Orthorhombic Sc3Nb3Rh4In6 from first principles

This crystal was derived from Hf3Rh2In3 (P-62m; itself a constructed crystal) by replacing 50% of the Hf by Sc in an ordered pattern, then replacing Hf by Nb.

Method
The geometry is from r2SCAN (VASP, 450 eV cutoff) under symmetry constraints. Values from PBEsol (Quantum ESPRESSO) and the machine-learned potential MACE-MPA-0 follow a separate relaxation.

Computing times, on virtual CPUs of a shared Intel Xeon server
Method | k-points | One run
r2SCAN (VASP) | 5×5×5 | not given
r2SCAN (GPAW) | 5×5×5 | 35 min on 8 CPUs
PBEsol (Quantum ESPRESSO) | 5×5×5 | not given
revTPSS (VASP) | 5×5×5 | not given
MACE-MPA-0 | n/a | under 1 s on 1 CPU
One run is the wall time to compute the 16-atom cell from scratch, at fixed geometry with those k-points, plus any analysis of its bands, orbitals and charges, which differs between methods.

The density of states is a broadened average over interpolated bands, and can be 20% or more from the value at the Fermi level itself.

Structure
The crystal is orthorhombic (Amm2). Its primitive cell in POSCAR format:
Sc3Nb3Rh4In6
1.0
0 0 6.4366
7.3725 -0.0065 0
3.6806 6.388 0
Rh In Sc Nb
4 6 3 3
Direct
0.2451 0.3333 0.3332
0.7549 0.3333 0.3332
0.2451 0.6668 0.6667
0.7549 0.6668 0.6667
0.2436 0.7655 0.2345
0.7564 0.7655 0.2345
0.2496 0.2353 0.9996
0.7504 0.2353 0.9996
0.2496 0.0004 0.7647
0.7504 0.0004 0.7647
0 0.4184 0.5816
0.5 0.5811 0.999
0.5 0.001 0.4189
0.5 0.4233 0.5767
0 0.5773 0.0036
0 0.9964 0.4227

Properties
Property | r2SCAN | PBEsol | MACE-MPA-0
Formation energy (eV/atom) | −0.517 | −0.462 | −0.445
Volume per atom (Å³) | 18.96 | 18.43 | 18.96
Bulk modulus (GPa) | n/a | n/a | 110
Density of states within 0.4 eV of E_F (states/eV per atom) | 0.53 | 0.60 | n/a

It has no band gap in r2SCAN, and the states at the Fermi level are mainly Rh d and Nb d. GAM in the program VASP disagrees on the formation energy, giving −0.308 eV/atom.

Stability
At 0 K, MACE-MPA-0 finds no imaginary vibration in a supercell of 32 atoms.